Relaxed structures: P63/mmc LaSeF(10-14) on P4mm BaTiO3(100)

1 cell of LaSeF(10-14) on 4 of BaTiO3(100), with [1-210] along [001]; the film is strained by −4.0% and −4.8% in the plane and +4.4% along its normal. The learned potential PET-MAD placed the film on the substrate, for up to three pairs of terminations. DFT then relaxed up to 6 Å on each side of the interface, with the rest of the substrate held and the rest of the film rigid, and the same atoms of each slab alone.

The interface (20 Ba, 22 F, 22 La, 60 O, 22 Se and 20 Ti atoms), relaxed in r2SCAN+rVV10:
166
Lattice="0 4.0379 0 -15.9046 0 0 0 0 56" pbc="T T F"
Ba -15.895 0.02 7.623
Ba -11.919 0.02 7.623
Ba -7.943 0.02 7.623
Ba -3.966 0.02 7.623
O -13.924 1.968 7.578
O -9.947 1.968 7.578
O -5.971 1.968 7.578
O -1.995 1.968 7.578
O -11.937 1.98 9.489
O -7.961 1.98 9.489
O -3.985 1.98 9.489
O -0.009 1.98 9.489
Ti -13.901 2.074 9.471
Ti -9.925 2.074 9.471
Ti -5.949 2.074 9.471
Ti -1.972 2.074 9.471
O -13.919 3.969 9.481
O -9.942 3.969 9.481
O -5.966 3.969 9.481
O -1.99 3.969 9.481
Ba -15.901 0.014 11.529
Ba -11.925 0.014 11.529
Ba -7.949 0.014 11.529
Ba -3.973 0.014 11.529
O -13.919 1.972 11.518
O -9.943 1.972 11.518
O -5.966 1.972 11.518
O -1.99 1.972 11.518
O -11.928 1.974 13.489
O -7.952 1.974 13.489
O -3.976 1.974 13.489
O 0 1.974 13.489
Ti -13.917 2.087 13.489
Ti -9.94 2.087 13.489
Ti -5.964 2.087 13.489
Ti -1.988 2.087 13.489
O -13.917 3.953 13.489
O -9.94 3.953 13.489
O -5.964 3.953 13.489
O -1.988 3.953 13.489
Ba -11.928 0.013 15.477
Ba -7.952 0.013 15.477
Ba -3.976 0.013 15.477
Ba 0 0.013 15.477
O -13.917 1.974 15.477
O -9.94 1.974 15.477
O -5.964 1.974 15.477
O -1.988 1.974 15.477
O -11.928 1.974 17.465
O -7.952 1.974 17.465
O -3.976 1.974 17.465
O 0 1.974 17.465
Ti -13.917 2.087 17.465
Ti -9.94 2.087 17.465
Ti -5.964 2.087 17.465
Ti -1.988 2.087 17.465
O -13.917 3.953 17.465
O -9.94 3.953 17.465
O -5.964 3.953 17.465
O -1.988 3.953 17.465
Ba -11.928 0.013 19.453
Ba -7.952 0.013 19.453
Ba -3.976 0.013 19.453
Ba 0 0.013 19.453
O -13.917 1.974 19.453
O -9.94 1.974 19.453
O -5.964 1.974 19.453
O -1.988 1.974 19.453
O -7.994 1.98 21.418
Ti -13.94 2.09 21.42
Ti -9.92 2.11 21.399
O -9.941 3.949 21.444
O -5.965 3.968 21.399
O -15.857 1.952 21.481
O -11.915 1.965 21.474
O -3.915 1.97 21.458
Ti -6.007 2.097 21.474
Ti -2.049 2.083 21.47
O -13.901 3.93 21.458
O -1.967 3.925 21.476
O -5.979 1.989 23.286
Ba -11.865 0.023 23.425
Ba -4.102 0.016 23.466
Ba -7.887 0.056 23.484
O -13.951 1.937 23.485
O -1.968 1.916 23.526
O -9.878 1.992 23.485
Ba -0.033 4.017 23.452
O -11.874 1.959 25.34
Ti -13.65 2.113 25.324
O -13.944 3.891 25.318
O -6.024 3.97 25.257
Ti -9.83 2.132 25.355
O -7.928 2.006 25.532
O -4.142 1.996 25.522
Ti -2.367 2.025 25.493
O -1.863 3.864 25.478
O -9.917 3.908 25.562
Ti -6.098 2.372 25.878
F -15.456 1.847 26.182
O -1.862 1.827 27.24
F -10.134 1.827 27.359
La -0.54 3.86 27.593
Se -5.921 3.641 28.124
Se -13.195 3.72 28.381
La -10.269 3.829 28.564
F -2.738 3.793 28.618
La -3.707 1.754 29.228
Se -0.638 1.761 30.039
Se -8.814 1.755 30.136
F -5.729 1.663 30.535
La -13.566 1.73 30.685
La -6.704 3.699 31.237
F -14.621 3.751 31.298
Se -3.735 3.726 31.787
Se -11.607 3.751 31.793
F -8.687 3.747 32.519
La -0.761 3.745 32.457
La -9.723 1.727 33.138
F -1.794 1.722 33.099
Se -14.727 1.723 33.718
Se -6.775 1.724 33.718
F -11.758 1.721 34.327
La -3.795 1.722 34.335
La -12.775 3.739 34.966
F -4.813 3.74 34.967
Se -9.796 3.744 35.582
Se -1.843 3.742 35.582
F -14.779 3.74 36.191
La -6.816 3.741 36.199
La -15.795 1.72 36.83
F -7.834 1.722 36.831
Se -12.816 1.724 37.446
Se -4.864 1.723 37.446
La -9.836 1.722 38.063
F -1.895 1.721 38.055
F -10.855 3.74 38.695
La -2.912 3.739 38.694
Se -15.837 3.744 39.31
Se -7.884 3.742 39.31
La -12.857 3.741 39.927
F -4.916 3.74 39.919
F -13.875 1.722 40.559
La -5.932 1.72 40.558
Se -10.905 1.723 41.174
Se -2.953 1.724 41.174
La -15.878 1.722 41.791
F -7.936 1.721 41.783
La -8.938 3.74 42.425
F -0.98 3.741 42.385
Se -13.921 3.741 43.14
Se -6.056 3.74 43.065
La -3.098 3.74 43.6
F -10.938 3.738 43.689
F -4.108 1.721 44.113
La -11.943 1.72 44.456
Se -1.096 1.721 44.773
Se -8.933 1.722 44.989
F -14.107 1.72 45.772
La -5.793 1.724 45.759
La -15.21 3.74 45.801
Se -3.871 3.742 46.531
Se -12.12 3.736 46.754
F -7.009 3.74 46.848
La -9.31 3.74 47.256
F -9.081 1.72 48.418

The strained slab of P63/mmc LaSeF(10-14) alone (22 F, 22 La and 22 Se atoms), relaxed in r2SCAN+rVV10:
66
Lattice="0 4.0379 0 -15.9046 0 0 0 0 35.84" pbc="T T F"
F -0.256 1.714 7.037
F -10.035 1.714 7.383
La -0.164 3.733 8.2
F -2.497 3.733 8.465
La -10.037 3.733 8.56
Se -5.755 3.734 8.638
Se -13.048 3.733 8.746
La -3.849 1.714 9.569
Se -8.972 1.714 10.43
Se -0.678 1.714 10.356
F -5.737 1.715 11.044
La -13.447 1.714 11.103
La -6.739 3.734 11.536
F -14.649 3.733 11.567
Se -3.696 3.733 12.129
Se -11.689 3.733 12.355
F -8.727 3.734 12.83
La -0.76 3.733 12.848
La -9.721 1.715 13.532
F -1.784 1.714 13.473
Se -14.738 1.715 14.093
Se -6.786 1.716 14.094
F -11.769 1.713 14.702
La -3.806 1.714 14.71
La -12.785 3.731 15.342
F -4.824 3.732 15.342
Se -9.806 3.735 15.957
Se -1.854 3.734 15.957
F -14.79 3.732 16.566
La -6.827 3.733 16.574
La -15.806 1.712 17.206
F -7.845 1.713 17.206
Se -12.827 1.716 17.821
Se -4.875 1.715 17.821
La -9.847 1.714 18.438
F -1.906 1.713 18.43
F -10.865 3.732 19.07
La -2.922 3.731 19.069
Se -15.848 3.735 19.685
Se -7.895 3.734 19.685
La -12.868 3.733 20.302
F -4.926 3.732 20.294
F -13.886 1.713 20.934
La -5.943 1.712 20.933
Se -10.916 1.715 21.549
Se -2.964 1.716 21.549
La -15.889 1.714 22.166
F -7.947 1.713 22.158
La -8.948 3.732 22.8
F -0.991 3.733 22.76
Se -6.066 3.732 23.44
Se -13.931 3.732 23.515
La -3.108 3.732 23.975
F -10.949 3.73 24.064
F -4.119 1.713 24.488
La -11.954 1.712 24.831
Se -1.107 1.713 25.148
Se -8.944 1.714 25.364
F -14.117 1.711 26.147
La -5.803 1.715 26.134
La -15.221 3.732 26.176
Se -3.881 3.733 26.907
Se -12.13 3.728 27.129
F -7.02 3.732 27.223
La -9.321 3.732 27.632
F -9.092 1.711 28.793

The interface (20 Ba, 22 F, 22 La, 60 O, 22 Se and 20 Ti atoms), relaxed in r2SCAN+rVV10:
166
Lattice="0 4.0379 0 -15.9046 0 0 0 0 56" pbc="T T F"
O -15.808 1.929 7.306
O -11.832 1.929 7.306
O -7.856 1.929 7.306
O -3.88 1.929 7.306
O -13.87 3.887 7.328
O -9.893 3.887 7.328
O -5.917 3.887 7.328
O -1.941 3.887 7.328
Ti -13.992 2.096 7.438
Ti -10.016 2.096 7.438
Ti -6.04 2.096 7.438
Ti -2.064 2.096 7.438
Ba -11.947 0.009 9.239
Ba -7.971 0.009 9.239
Ba -3.995 0.009 9.239
Ba -0.019 0.009 9.239
O -13.894 1.966 9.318
O -9.918 1.966 9.318
O -5.942 1.966 9.318
O -1.965 1.966 9.318
O -15.856 1.962 11.306
O -11.88 1.962 11.306
O -7.904 1.962 11.306
O -3.928 1.962 11.306
Ti -13.986 2.101 11.323
Ti -10.009 2.101 11.323
Ti -6.033 2.101 11.323
Ti -2.057 2.101 11.323
O -13.897 3.935 11.308
O -9.921 3.935 11.308
O -5.945 3.935 11.308
O -1.969 3.935 11.308
Ba -11.928 0.013 13.292
Ba -7.952 0.013 13.292
Ba -3.976 0.013 13.292
Ba 0 0.013 13.292
O -13.917 1.974 13.292
O -9.94 1.974 13.292
O -5.964 1.974 13.292
O -1.988 1.974 13.292
O -11.928 1.974 15.28
O -7.952 1.974 15.28
O -3.976 1.974 15.28
O 0 1.974 15.28
Ti -13.917 2.087 15.28
Ti -9.94 2.087 15.28
Ti -5.964 2.087 15.28
Ti -1.988 2.087 15.28
O -13.917 3.953 15.28
O -9.94 3.953 15.28
O -5.964 3.953 15.28
O -1.988 3.953 15.28
Ba -11.928 0.013 17.268
Ba -7.952 0.013 17.268
Ba -3.976 0.013 17.268
Ba 0 0.013 17.268
O -13.917 1.974 17.268
O -9.94 1.974 17.268
O -5.964 1.974 17.268
O -1.988 1.974 17.268
O -11.928 1.974 19.256
O -7.952 1.974 19.256
O -3.976 1.974 19.256
O 0 1.974 19.256
Ti -13.917 2.087 19.256
Ti -9.94 2.087 19.256
Ti -5.964 2.087 19.256
Ti -1.988 2.087 19.256
O -13.917 3.953 19.256
O -9.94 3.953 19.256
O -5.964 3.953 19.256
O -1.988 3.953 19.256
Ba -11.914 0.011 21.227
Ba -7.979 0.01 21.23
Ba -4.055 0.008 21.242
O -13.96 1.974 21.219
O -9.938 1.972 21.214
O -5.933 1.969 21.211
Ba -15.827 0.009 21.25
O -1.955 1.988 21.292
Ti -1.966 2.073 23.125
O -11.941 1.979 23.216
O -5.993 3.962 23.218
O -7.964 1.965 23.254
O -3.855 1.969 23.294
Ti -13.887 2.062 23.319
Ti -9.938 2.09 23.306
Ti -6.094 2.061 23.304
O -13.934 3.967 23.263
O -9.934 3.96 23.263
O -0.043 1.957 23.376
O -1.935 3.957 23.38
Ba -11.909 0.009 25.141
O -5.957 1.962 25.118
Ba -4.047 4.019 25.059
O -13.859 1.973 25.158
O -9.978 1.97 25.157
Ba -15.815 4.034 25.301
Ba -7.992 0.048 25.461
O -2.006 1.989 25.916
F -3.687 4.028 27.588
F -12.39 4.037 27.785
La -2.397 2.008 28.027
Se -7.76 2.022 28.433
Se -15.273 2.021 28.605
F -4.678 2.013 28.834
La -12.336 2.019 29.069
La -5.746 4.034 29.527
Se -10.739 4.037 30.432
Se -2.638 4.034 30.426
F -7.67 4.037 30.919
La -15.604 4.036 30.977
La -8.649 2.018 31.493
F -0.68 2.017 31.627
Se -13.562 2.018 31.988
Se -5.693 2.017 32.126
F -10.662 2.018 32.809
La -2.755 2.017 32.789
La -11.667 4.037 33.435
F -3.755 4.036 33.443
Se -8.747 0 34.022
Se -0.795 4.037 34.022
F -13.731 4.035 34.63
La -5.767 4.035 34.639
La -14.747 2.015 35.27
F -6.785 2.016 35.271
Se -11.768 2.019 35.886
Se -3.815 2.018 35.886
La -8.788 2.017 36.502
F -0.847 2.016 36.494
F -9.806 4.035 37.135
La -1.863 4.034 37.134
Se -6.836 4.037 37.75
Se -14.788 0 37.75
La -11.809 4.035 38.367
F -3.867 4.035 38.358
F -12.827 2.016 38.999
La -4.884 2.015 38.998
Se -9.857 2.018 39.614
Se -1.905 2.019 39.614
La -14.829 2.017 40.23
F -6.888 2.016 40.222
F -15.848 4.035 40.863
La -7.904 4.034 40.862
Se -4.925 0 41.478
Se -12.877 4.037 41.478
F -9.909 4.035 42.086
La -1.945 4.035 42.094
La -10.91 2.016 42.729
F -2.952 2.017 42.688
Se -15.893 2.016 43.444
Se -8.028 2.016 43.368
La -5.07 2.016 43.904
F -12.911 2.014 43.993
F -6.081 4.035 44.417
La -13.915 4.034 44.76
Se -3.069 4.035 45.077
Se -10.906 4.036 45.293
La -1.278 2.016 46.104
La -7.765 4.037 46.063
F -0.174 4.033 46.075
Se -5.843 2.018 46.835
Se -14.092 2.012 47.058
F -8.982 2.016 47.152
La -11.283 2.016 47.56
F -11.053 4.033 48.722
